Relaxed crystal structures

Ca2BiAlO6 (P21/c), relaxed in r2SCAN+rVV10:
{"group": "P2_1/n", "cell": {"a": 5.422, "b": 5.549, "c": 7.73, "beta": 89.68}, "sites": [["Ca", "4e", 0.9871, 0.0508, 0.2491], ["Al", "2c", 0, 0.5, 0], ["Bi", "2b", 0.5, 0, 0], ["O", "4e", 0.0939, 0.4698, 0.2381], ["O", "4e", 0.713, 0.3064, 0.0479], ["O", "4e", 0.1898, 0.2149, 0.9498]]}

Sr2BiAlO6 (P21/c), relaxed in r2SCAN+rVV10:
{"group": "P2_1/n", "cell": {"a": 5.621, "b": 5.589, "c": 7.909, "beta": 89.87}, "sites": [["Sr", "4e", 0.9968, 0.0159, 0.2491], ["Al", "2c", 0, 0.5, 0], ["Bi", "2b", 0.5, 0, 0], ["O", "4e", 0.055, 0.4949, 0.2394], ["O", "4e", 0.7381, 0.2826, 0.0287], ["O", "4e", 0.2166, 0.2372, 0.9712]]}

Sr4Bi2ScAlO12 (P-1), relaxed in r2SCAN+rVV10:
{"group": "P-1", "cell": {"a": 5.697, "b": 5.682, "c": 8.072, "alpha": 90.13, "beta": 89.92, "gamma": 89.98}, "sites": [["Sr", "2i", 0.9972, 0.0231, 0.2413], ["Sr", "2i", 0.5019, 0.5195, 0.2419], ["Al", "1c", 0, 0.5, 0], ["Sc", "1f", 0.5, 0, 0.5], ["Bi", "1d", 0.5, 0, 0], ["Bi", "1g", 0, 0.5, 0.5], ["O", "2i", 0.0589, 0.4899, 0.2379], ["O", "2i", 0.4391, 0.9904, 0.2492], ["O", "2i", 0.7421, 0.2773, 0.0311], ["O", "2i", 0.2222, 0.242, 0.9683], ["O", "2i", 0.7989, 0.7986, 0.4707], ["O", "2i", 0.298, 0.7019, 0.5307]]}

Sr4Bi2ScInO12 (P-1), relaxed in r2SCAN+rVV10:
{"group": "P-1", "cell": {"a": 5.787, "b": 5.843, "c": 8.205, "alpha": 89.83, "beta": 89.96, "gamma": 90}, "sites": [["Sr", "2i", 0.9931, 0.0371, 0.2519], ["Sr", "2i", 0.5094, 0.5379, 0.2524], ["In", "1c", 0, 0.5, 0], ["Sc", "1f", 0.5, 0, 0.5], ["Bi", "1d", 0.5, 0, 0], ["Bi", "1g", 0, 0.5, 0.5], ["O", "2i", 0.0828, 0.4767, 0.2533], ["O", "2i", 0.4233, 0.9795, 0.2503], ["O", "2i", 0.7005, 0.2911, 0.0431], ["O", "2i", 0.208, 0.2026, 0.9566], ["O", "2i", 0.7865, 0.7851, 0.4586], ["O", "2i", 0.2851, 0.715, 0.5401]]}

Sr4YBi2AlO12 (P-1), relaxed in r2SCAN+rVV10:
{"group": "P-1", "cell": {"a": 5.761, "b": 5.754, "c": 8.211, "alpha": 89.96, "beta": 89.91, "gamma": 89.94}, "sites": [["Sr", "2i", 0.9969, 0.0291, 0.2354], ["Sr", "2i", 0.4987, 0.5199, 0.234], ["Al", "1c", 0, 0.5, 0], ["Y", "1f", 0.5, 0, 0.5], ["Bi", "1d", 0.5, 0, 0], ["Bi", "1g", 0, 0.5, 0.5], ["O", "2i", 0.0619, 0.4861, 0.2358], ["O", "2i", 0.432, 0.9856, 0.2412], ["O", "2i", 0.741, 0.2767, 0.0332], ["O", "2i", 0.2232, 0.2421, 0.9671], ["O", "2i", 0.824, 0.8066, 0.4701], ["O", "2i", 0.3045, 0.6786, 0.5346]]}

Sr4YBi2AlO12 (R-3), relaxed in r2SCAN+rVV10:
{"group": "R-3", "cell": {"a": 5.785, "c": 28.326}, "sites": [["Al", "3a", 0, 0, 0], ["Y", "3b", 0, 0, 0.5], ["Bi", "6c", 0, 0, 0.2546], ["Sr", "6c", 0, 0, 0.1172], ["Sr", "6c", 0, 0, 0.3736], ["O", "18f", 0.3169, 0.2197, 0.0383], ["O", "18f", 0.5728, 0.5669, 0.1203]]}

Sr4YBi2AlO12 (P21/c), relaxed in r2SCAN+rVV10:
{"group": "P2_1/c", "cell": {"a": 11.547, "b": 5.768, "c": 9.952, "beta": 124.86}, "sites": [["Al", "2c", 0, 0.5, 0], ["Y", "2d", 0.5, 0.5, 0], ["Bi", "4e", 0.2382, -0.001, 0.9967], ["Sr", "4e", 0.1127, 0.0364, 0.2478], ["Sr", "4e", 0.6359, 0.0259, 0.255], ["O", "4e", 0.1455, 0.4879, 0.2407], ["O", "4e", 0.8819, 0.3005, 0.0346], ["O", "4e", 0.0808, 0.228, 0.9672], ["O", "4e", 0.6765, 0.4772, 0.2571], ["O", "4e", 0.3617, 0.2851, 0.0344], ["O", "4e", 0.5922, 0.1974, 0.9586]]}
